Relaxed structures: PtSi on InGaP2(001)

The contact is strained to fit the semiconductor's face, in one or more orientations, and the learned potential PET-MAD chose the terminations. DFT then relaxed each cell, with the semiconductor's middle held.

A periodic cell with two interfaces (Ga16In22P32Pt36Si30), relaxed in r2SCAN:
136
Lattice="4.002 4.002 0 -8.0041 8.0041 0 -3.3355 -0.7179 41.6587" pbc="T T T"
P -2.001 4.002 0
P 2.001 4.002 0
P -6.003 8.004 0
P -2.001 8.004 0
In -2.001 2.001 1.549
In -6.003 6.003 1.549
In -2.001 6.003 1.549
In -6.003 10.005 1.549
P 0 2.001 3.098
P -4.002 6.003 3.098
P 0 6.003 3.098
P -4.002 10.005 3.098
Ga -4.002 4.002 4.406
Ga 0 4.002 4.406
Ga -8.004 8.004 4.406
Ga -4.002 8.004 4.406
P -1.992 3.986 5.703
P 2.006 3.967 5.725
P -6.009 8.033 5.719
P -2.006 8.009 5.706
In -1.945 1.979 7.247
In -6.043 6.022 7.24
In -1.998 5.994 7.234
In -6.006 9.997 7.34
P -4.025 6.01 8.74
P 0.034 5.98 8.737
P -0.016 1.968 8.906
P -3.978 10.012 8.881
Ga -3.993 3.993 9.989
Ga 0.016 4.036 10.125
Ga -3.958 7.96 10.116
Ga -8.036 7.974 10.277
P -2.054 4.216 11.33
P -1.926 7.749 11.37
P -5.898 8.022 11.509
P 1.919 3.946 11.584
In -2.439 2.212 12.725
In -5.703 5.82 12.733
In -2.026 5.914 13.38
In 0.556 3.17 13.824
In -4.974 8.716 13.835
Pt 0.251 5.719 14.951
Pt -2.428 8.455 14.976
Pt -4.949 11.146 15.149
Pt -4.327 6.321 15.245
Pt -1.797 3.736 15.385
Pt -7.063 9.131 15.54
Si -4.296 3.839 15.924
Si -6.741 6.651 15.868
Si -1.63 1.273 16.004
Si -0.396 4.897 17.08
Si -3.061 7.502 17.06
Si -5.706 10.233 17.181
Pt -3.197 5.077 17.691
Pt -0.535 2.485 17.771
Pt -5.818 7.758 17.767
Pt -3.612 9.491 18.344
Pt 1.732 4.206 18.388
Pt -0.993 6.859 18.38
Si -2.51 3.067 19.003
Si -5.146 5.701 18.976
Si -7.817 8.397 18.979
Si 0.262 3.152 20.012
Si -2.41 5.793 19.984
Si -5.038 8.476 20.014
Pt -3.562 1.611 20.63
Pt -6.235 4.28 20.627
Pt -8.864 6.941 20.613
Pt -1.804 3.866 21.282
Pt -4.453 6.507 21.259
Pt -7.123 9.195 21.262
Si -1.6 0.978 21.869
Si -4.279 3.658 21.879
Si -6.928 6.32 21.871
Si -0.331 4.924 22.909
Si -2.999 7.592 22.894
Si -5.653 10.251 22.88
Pt -0.55 2.446 23.504
Pt -3.207 5.128 23.498
Pt -5.847 7.771 23.496
Pt -2.281 0.175 24.138
Pt -4.96 2.885 24.148
Pt -7.624 5.548 24.14
Si -7.821 8.361 24.74
Si -2.5 3.058 24.759
Si -5.141 5.73 24.791
Si 0.263 3.135 25.775
Si -2.418 5.829 25.777
Si -5.047 8.474 25.791
Pt -3.556 1.587 26.372
Pt -6.209 4.303 26.393
Pt -8.834 6.935 26.416
Pt -1.831 3.845 26.994
Pt -7.109 9.146 26.992
Pt -4.442 6.523 27.075
Si -1.58 1.02 27.578
Si -4.252 3.707 27.691
Si -6.854 6.381 27.703
Si -0.633 4.935 28.769
Si -3.185 7.606 28.84
Si -6.006 10.052 28.903
Pt -0.482 2.375 29.227
Pt -3.091 5.109 29.371
Pt -5.671 7.643 29.525
Pt -2.497 0.26 29.605
Pt -5.067 3.05 29.821
Pt -7.804 5.742 29.783
In -2.524 2.755 30.946
In -8.076 8.286 30.927
In -5.261 5.328 31.38
In -1.535 5.739 32.049
In -5.18 8.994 32.022
P -3.272 1.362 33.187
P -7.376 9.202 33.256
P -7.106 5.23 33.373
P -3.549 5.332 33.42
Ga 0.685 3.325 34.515
Ga -3.348 3.267 34.637
Ga -7.327 7.258 34.638
Ga -3.334 7.283 34.737
P -1.305 3.296 35.895
P -9.354 7.274 35.909
P -5.32 3.27 35.985
P -5.353 7.3 35.981
In -1.335 1.283 37.494
In -5.337 5.285 37.494
In -1.335 5.285 37.494
In -5.336 9.287 37.494
P -3.336 1.283 39.043
P -7.338 5.285 39.043
P -3.336 5.285 39.043
P -7.338 9.287 39.043
Ga -3.336 3.284 40.351
Ga 0.667 3.284 40.351
Ga -7.338 7.286 40.351
Ga -3.336 7.286 40.351

A periodic cell with two interfaces (Ga24In31P49Pt60Si50), relaxed in r2SCAN:
214
Lattice="4.002 4.002 0 -12.0061 12.0061 0 -0.4964 -0.0281 42.6411" pbc="T T T"
P -2.001 4.002 0
P 2.001 4.002 0
P -6.003 8.004 0
P -2.001 8.004 0
P -10.005 12.006 0
P -6.003 12.006 0
In -2.001 2.001 1.549
In -6.003 6.003 1.549
In -2.001 6.003 1.549
In -10.005 10.005 1.549
In -6.003 10.005 1.549
In -10.005 14.007 1.549
P 0 2.001 3.098
P -4.002 6.003 3.098
P 0 6.003 3.098
P -8.004 10.005 3.098
P -4.002 10.005 3.098
P -8.004 14.007 3.098
Ga -4.002 4.002 4.406
Ga 0 4.002 4.406
Ga -8.004 8.004 4.406
Ga -4.002 8.004 4.406
Ga -12.006 12.006 4.406
Ga -8.004 12.006 4.406
P -2.001 3.985 5.688
P 2.007 3.975 5.704
P -6.006 8.017 5.725
P -2.005 7.99 5.708
P -9.998 11.996 5.718
P -6.006 11.999 5.739
In -1.978 1.984 7.228
In -6.018 5.994 7.246
In -1.991 5.971 7.241
In -9.993 10.009 7.29
In -6.015 10.002 7.318
In -10.004 13.989 7.279
P -0.013 2.005 8.812
P -4.005 5.932 8.759
P 0.029 5.904 8.752
P -8.002 14.047 8.83
P -8.018 9.988 8.904
P -3.984 9.986 8.853
Ga -3.959 3.89 10.012
Ga -3.958 7.918 10.072
Ga -7.996 12.058 10.134
Ga -0.097 0.048 10.157
Ga 0.024 3.971 10.176
Ga -7.989 7.958 10.224
P -1.943 7.712 11.305
P -2.028 3.95 11.38
P -10.051 12.194 11.373
P -5.9 7.921 11.465
P -6.033 11.993 11.533
P 1.974 3.972 11.582
In -5.738 5.721 12.738
In -10.255 10.21 12.823
In -2.071 5.812 13.121
In 1.723 6.094 13.092
In -9.995 13.901 13.278
In -5.033 8.7 13.742
In -7.113 11.171 13.749
Pt -4.185 6.291 15.038
Pt -7.672 13.604 14.969
Pt 2.207 3.905 15.096
Pt -0.226 6.127 15.051
Pt -2.663 8.745 15.107
Pt -0.021 2.129 15.324
Pt -4.753 10.946 15.291
Pt -9.274 11.211 15.441
Pt -2.238 4.176 15.535
Pt -7.087 9.173 15.617
Si -11.5 11.904 15.628
Si -6.345 6.958 15.796
Si -0.66 8.119 16.176
Si -5.611 12.953 16.205
Si 1.707 5.839 16.3
Si 1.358 3.058 17.123
Si -3.517 7.797 17.108
Si -8.28 12.747 17.102
Si -1.041 5.468 17.184
Si -5.827 10.294 17.278
Pt -3.51 5.395 17.927
Pt -10.753 12.534 17.869
Pt -1.072 3.046 17.979
Pt -5.973 7.766 18.012
Pt -8.361 10.208 18.013
Pt 0.92 4.987 18.643
Pt -1.541 7.384 18.642
Pt -6.402 12.219 18.614
Pt -3.982 9.708 18.677
Pt -8.819 14.571 18.651
Si -0.635 1.019 19.302
Si -3.063 3.456 19.338
Si -5.494 5.828 19.303
Si -7.902 8.237 19.342
Si -10.328 10.681 19.332
Si -2.812 6.101 20.229
Si -10.025 13.306 20.235
Si -0.387 3.698 20.258
Si -5.254 8.507 20.295
Si -7.656 10.914 20.259
Pt -0.287 6.18 21.026
Pt -2.733 8.573 21.032
Pt -5.173 11.03 21.012
Pt -7.544 13.399 21.028
Pt 2.076 3.817 21.062
Pt -4.724 6.57 21.645
Pt 0.104 1.793 21.669
Pt -2.3 4.195 21.661
Pt -7.164 9.027 21.716
Pt -9.557 11.42 21.685
Si 1.609 5.719 22.448
Si -0.81 8.084 22.402
Si -3.245 10.504 22.381
Si -5.639 12.93 22.433
Si -8.023 15.312 22.441
Si 1.347 3.072 23.342
Si -1.039 5.454 23.314
Si -3.459 7.845 23.299
Si -5.889 10.271 23.325
Si -8.281 12.689 23.323
Pt -3.526 5.353 24.012
Pt -5.958 7.746 24.004
Pt -1.128 2.967 24.076
Pt -8.416 10.21 24.084
Pt -10.754 12.588 24.078
Pt -1.534 7.373 24.712
Pt -3.961 9.763 24.697
Pt -6.384 12.181 24.728
Pt 0.856 4.986 24.755
Pt -8.745 14.596 24.763
Si -5.45 5.845 25.427
Si -7.89 8.245 25.405
Si -0.649 1.072 25.523
Si -3.043 3.46 25.488
Si -10.287 10.704 25.554
Si -2.791 6.08 26.329
Si -5.242 8.501 26.319
Si -7.682 10.967 26.407
Si -10.006 13.377 26.433
Si -0.345 3.711 26.473
Pt -0.332 6.217 27.15
Pt -2.693 8.573 27.098
Pt -5.152 10.966 27.072
Pt 2.119 3.872 27.18
Pt -7.532 13.427 27.167
Pt -2.337 4.193 27.745
Pt -4.705 6.592 27.669
Pt -7.206 8.973 27.657
Pt 0.141 1.798 27.834
Pt -9.58 11.481 27.85
Si -3.203 10.482 28.433
Si 1.559 5.727 28.64
Si -0.772 8.149 28.577
Si -5.67 12.852 28.561
Si -8.042 15.31 28.666
Si -6.045 10.142 29.394
Si -3.552 7.869 29.473
Si -1.187 5.514 29.552
Si -8.31 12.618 29.736
Pt -5.905 7.735 29.969
Pt -3.551 5.514 30.146
Pt -8.421 10.177 30.082
Si 0.52 2.447 30.167
Pt -1.672 3.182 30.379
Pt -10.698 12.287 30.476
Pt 0.752 4.739 30.628
Pt -4.025 9.932 30.588
Pt -1.595 7.596 30.721
Pt -9.067 14.645 30.659
Pt -6.208 12.053 30.806
P -7.702 8.293 31.448
In -10.538 10.175 32.485
In -2.333 2.075 32.749
In -2.593 5.94 32.677
In -2.325 9.366 32.727
In -6.633 10.366 32.885
In -10.501 13.823 32.859
P -0.48 5.948 34.208
P -4.456 9.948 34.21
P -8.661 10.096 34.339
P -8.426 14 34.296
P -0.459 1.969 34.4
P -4.494 5.975 34.357
Ga -4.491 12.004 35.534
Ga 3.505 3.949 35.65
Ga -0.464 4.014 35.625
Ga -0.488 7.941 35.606
Ga -4.527 8.016 35.621
Ga -8.5 12.018 35.666
P -2.486 3.969 36.913
P 1.511 3.979 36.944
P -6.524 7.985 36.91
P -2.5 7.968 36.915
P -6.471 11.976 36.918
P -10.506 11.992 36.954
In 1.505 1.973 38.477
In -2.497 5.975 38.477
In 1.505 5.975 38.477
In -6.499 9.977 38.477
In -2.497 9.977 38.477
In -6.499 13.979 38.477
P -0.496 1.973 40.026
P -4.498 5.975 40.026
P -0.496 5.975 40.026
P -8.5 9.977 40.026
P -4.498 9.977 40.026
P -8.5 13.979 40.026
Ga -0.496 3.974 41.333
Ga 3.506 3.974 41.333
Ga -4.498 7.976 41.333
Ga -0.496 7.976 41.333
Ga -8.5 11.978 41.333
Ga -4.498 11.978 41.333

A periodic cell with two interfaces (Ga16In16P34Pt30Si24), relaxed in r2SCAN:
120
Lattice="4.002 4.002 0 -8.0041 8.0041 0 1.6433 0.6948 36.4856" pbc="T T T"
P -2.001 4.002 0
P 2.001 4.002 0
P -6.003 8.004 0
P -2.001 8.004 0
In 2.001 2.001 1.549
In -2.001 6.003 1.549
In 2.001 6.003 1.549
In -2.001 10.005 1.549
P 0 2.001 3.098
P -4.002 6.003 3.098
P 0 6.003 3.098
P -4.002 10.005 3.098
Ga 0 4.002 4.406
Ga 4.002 4.002 4.406
Ga -4.002 8.004 4.406
Ga 0 8.004 4.406
P 2.014 3.977 5.718
P -2.018 4.066 5.69
P -5.991 7.968 5.719
P -2.011 8.007 5.743
In 2.001 6.05 7.163
In 2.081 1.952 7.268
In -2.081 6.016 7.32
In -1.992 9.998 7.324
P -0.001 2.037 8.681
P 0.014 6.043 8.728
P -3.964 9.95 8.915
P -4.047 5.994 8.989
Ga 0.138 4.05 9.967
Ga 3.804 4.06 10.008
Ga 0.005 7.928 10.197
Ga -4.192 7.981 10.36
P -1.827 3.764 11.207
P -6.295 8.497 11.226
P 1.974 4.165 11.508
P -1.533 7.198 11.948
Pt -3.661 7.616 12.807
Pt 1.72 2.244 12.874
Pt 2.557 6.149 12.858
Pt -1.199 5.061 12.991
Pt -0.052 8.723 13.111
Pt -6.472 7.404 13.208
Si 3.292 3.821 13.825
Si -2.213 9.171 13.843
Si 0.499 6.545 13.919
Si 0.082 3.027 14.591
Si -2.651 5.716 14.848
Si -5.178 8.368 14.871
Pt 2.338 2.522 15.682
Pt -0.304 5.131 15.679
Pt 2.591 5.379 15.655
Pt -2.977 7.871 15.75
Pt -0.106 8.037 15.894
Pt -2.755 10.736 15.887
Si 0.698 0.998 16.701
Si -1.924 3.615 16.697
Si -4.621 6.296 16.805
Si 1.2 4.525 17.534
Si -4.174 9.827 17.599
Si -1.47 7.169 17.672
Pt 1.573 2.383 18.492
Pt -1.071 5.016 18.535
Pt 2.695 6.17 18.574
Pt -3.736 7.691 18.551
Pt -2.632 11.482 18.615
Pt 0.069 8.813 18.7
Si 3.227 3.931 19.517
Si 0.572 6.521 19.606
Si -2.083 9.194 19.565
Si 0.065 3.067 20.391
Si -5.229 8.366 20.396
Si -2.562 5.651 20.49
Pt 2.353 2.505 21.244
Pt -3.007 7.816 21.322
Pt -2.757 10.743 21.336
Pt -0.351 5.174 21.416
Pt 2.503 5.432 21.375
Pt -0.122 8.039 21.522
Si 0.637 1.113 22.332
Si -4.665 6.259 22.404
Si -2.012 3.753 22.579
Si -4.015 9.885 23.237
Si 1.234 4.62 23.33
Si -1.432 7.156 23.466
Pt 1.806 2.443 24.022
Pt -3.684 7.693 23.995
Pt -2.586 11.594 24.009
Pt 2.885 6.124 24.104
Pt 0.127 8.725 24.25
Pt -0.864 5.002 24.304
P 3.334 4.017 25.042
P -5.134 8.645 25.553
In -0.3 6.743 26.341
In -0.384 3.209 26.429
In -4.257 6.156 26.489
In -4.403 10.664 27.127
P -2.292 6.703 28.059
P 1.641 6.749 28.058
P -2.193 10.614 28.211
P 1.413 2.741 28.257
Ga -2.358 4.715 29.401
Ga 1.592 4.784 29.464
Ga -2.355 8.618 29.486
Ga -6.395 8.681 29.493
P -0.391 4.715 30.78
P 3.602 4.685 30.773
P -4.372 8.701 30.772
P -0.34 8.691 30.771
In -0.358 2.696 32.321
In -4.36 6.698 32.321
In -0.358 6.698 32.321
In -4.36 10.7 32.321
P 1.643 2.696 33.87
P -2.359 6.698 33.87
P 1.643 6.698 33.87
P -2.359 10.7 33.87
Ga -2.359 4.697 35.178
Ga 1.643 4.697 35.178
Ga -6.361 8.699 35.178
Ga -2.359 8.699 35.178

A periodic cell with two interfaces (Ga24In32P48Pt50Si40), relaxed in r2SCAN:
194
Lattice="4.002 8.0041 0 -8.0041 8.0041 0 -0.0592 -0.2468 39.6591" pbc="T T T"
P -2.001 4.002 0
P 2.001 4.002 0
P -6.003 8.004 0
P -2.001 8.004 0
P 2.001 8.004 0
P -2.001 12.006 0
In -2.001 2.001 1.549
In -6.003 6.003 1.549
In -2.001 6.003 1.549
In 2.001 6.003 1.549
In -6.003 10.005 1.549
In -2.001 10.005 1.549
P 0 2.001 3.098
P -4.002 6.003 3.098
P 0 6.003 3.098
P -4.002 10.005 3.098
P 0 10.005 3.098
P -4.002 14.007 3.098
Ga 0 0 4.406
Ga -4.002 4.002 4.406
Ga 0 4.002 4.406
Ga -4.002 8.004 4.406
Ga 0 8.004 4.406
Ga -4.002 12.006 4.406
P -1.999 4.002 5.724
P 2.001 4.021 5.711
P -6.011 7.998 5.703
P -2.006 7.989 5.721
P 2.004 7.998 5.702
P -1.994 11.993 5.722
In -5.995 10.007 7.234
In -2 1.985 7.258
In -6.029 6.003 7.265
In -1.99 5.996 7.3
In 2.004 6.019 7.282
In -2.009 9.988 7.284
P 0.017 2.019 8.781
P -4.029 6.009 8.803
P 0.012 9.879 8.823
P -4.03 10.051 8.818
P 0.027 5.998 8.869
P -4.015 14.023 8.854
Ga -0.096 11.925 9.999
Ga 0.009 3.975 10.137
Ga -7.96 8.054 10.1
Ga -3.921 8.052 10.096
Ga -4.147 12.038 10.195
Ga 0.053 7.929 10.288
P -2.104 4.066 11.243
P -2.089 11.801 11.346
P -5.918 8.034 11.367
P -1.998 8.061 11.55
P 2.201 8.009 11.572
P 1.855 4.022 11.656
In -5.575 5.863 12.623
In -2.119 2.194 12.885
In -2.485 5.937 12.925
In -5.968 9.889 13.143
In -1.958 10.057 13.305
In 0.536 5.295 13.66
In 3.43 7.147 13.723
Pt -0.602 12.17 14.813
Pt -0.647 3.188 15.041
Pt 0.294 9.668 15.049
Pt -2.999 8.026 15.062
Pt -6.292 6.32 15.157
Pt -5.107 12.879 15.217
Pt -4.297 10.318 15.297
Pt -7.206 8.9 15.436
Pt -1.776 5.654 15.515
Pt 1.341 7.125 15.562
Si -2.806 12.083 15.66
Si 2.438 9.218 15.926
Si 1.491 3.153 16.089
Si -4.11 6.191 16.064
Si -0.886 7.917 16.082
Si -0.38 10.888 16.995
Si -1.041 4.085 17.197
Si -6.648 7.355 17.24
Si -3.486 8.964 17.167
Si 2.185 5.741 17.28
Pt -2.682 11.283 17.934
Pt -3.384 4.956 18.004
Pt -0.264 6.478 17.973
Pt 2.978 8.142 17.996
Pt -5.81 9.722 17.962
Pt -2.292 2.535 18.626
Pt -4.607 7.341 18.642
Pt -1.431 8.92 18.554
Pt 0.981 4.119 18.671
Pt -3.841 13.748 18.693
Si 0.912 8.204 19.236
Si -1.491 12.989 19.201
Si 0.11 1.828 19.272
Si -2.246 6.636 19.338
Si -4.676 11.416 19.33
Si -3.004 4.047 20.305
Si 0.17 5.646 20.306
Si 3.404 7.253 20.334
Si -5.404 8.855 20.287
Si -2.26 10.427 20.261
Pt -0.616 3.31 21.035
Pt -6.198 6.519 20.977
Pt 0.152 9.697 20.968
Pt -3.014 8.125 21.052
Pt -5.428 12.889 21.101
Pt 1.361 7.282 21.644
Pt -1.09 12.085 21.595
Pt -1.849 5.697 21.703
Pt -7.407 8.927 21.651
Pt -4.287 10.468 21.708
Si 2.18 9.643 22.323
Si -4.22 6.449 22.364
Si -0.975 8.035 22.371
Si -3.38 12.871 22.387
Si 1.393 3.238 22.464
Si -6.707 7.41 23.343
Si -0.359 10.597 23.335
Si -1.109 4.171 23.396
Si -3.497 8.972 23.448
Si 2.11 5.809 23.472
Pt -3.496 4.903 24.006
Pt 2.985 8.153 23.99
Pt -0.24 6.499 24.056
Pt -2.731 11.304 24.066
Pt -5.811 9.75 24.227
Pt -2.309 2.482 24.614
Pt -4.719 7.28 24.68
Pt -1.435 8.896 24.661
Pt -3.807 13.756 24.704
Pt 0.891 4.07 24.788
Si -2.343 6.608 25.447
Si 0.054 1.744 25.533
Si 1.069 8.005 25.47
Si -1.46 12.837 25.488
Si -4.757 11.633 25.618
Si -3.09 3.833 26.484
Si -5.518 8.713 26.631
Si 0.169 5.388 26.709
Si -2.055 9.844 26.773
Si -4.408 14.295 27.005
Pt -6.085 6.431 27.133
Pt 0.322 9.609 27.06
Pt -0.792 3.109 27.28
Pt -3.327 7.891 27.256
Pt -2.002 5.559 27.534
Pt 0.299 0.599 27.57
Pt -4.203 10.437 27.582
Pt 2.148 4.503 27.698
Pt 1.506 7.203 27.689
Pt -1.184 11.865 27.658
In -0.939 7.819 28.732
In 2.055 9.487 29.338
In -6.283 10.406 29.484
In -2.043 13.623 29.653
In -2.101 10.475 29.868
In 1.925 5.898 30.012
In -2.073 5.344 30.119
P -0.102 1.79 31.207
P 0.03 9.737 31.18
P -4.191 9.833 31.172
P -3.969 13.785 31.349
P -4.164 5.748 31.414
P -0.049 5.726 31.558
Ga -7.984 7.815 32.589
Ga -4.053 7.838 32.583
Ga -4.103 11.748 32.61
Ga -0.105 11.701 32.65
Ga -0.074 3.677 32.713
Ga -0.048 7.836 32.673
P -6.029 7.776 33.937
P -2.067 7.782 33.93
P 1.998 7.77 33.92
P -2.108 11.733 33.94
P -2.099 3.736 33.957
P -6.062 11.742 33.967
In -2.06 5.756 35.495
In 1.942 5.756 35.495
In -6.062 9.758 35.495
In -2.06 9.758 35.495
In 1.942 9.758 35.495
In -2.06 13.76 35.495
P -0.059 1.754 37.044
P -4.061 5.756 37.044
P -0.059 5.756 37.044
P -4.061 9.758 37.044
P -0.059 9.758 37.044
P -4.061 13.76 37.044
Ga -0.059 3.755 38.351
Ga -4.061 7.757 38.351
Ga -0.059 7.757 38.351
Ga -4.061 11.759 38.351
Ga -0.059 11.759 38.351
Ga -4.061 15.761 38.351
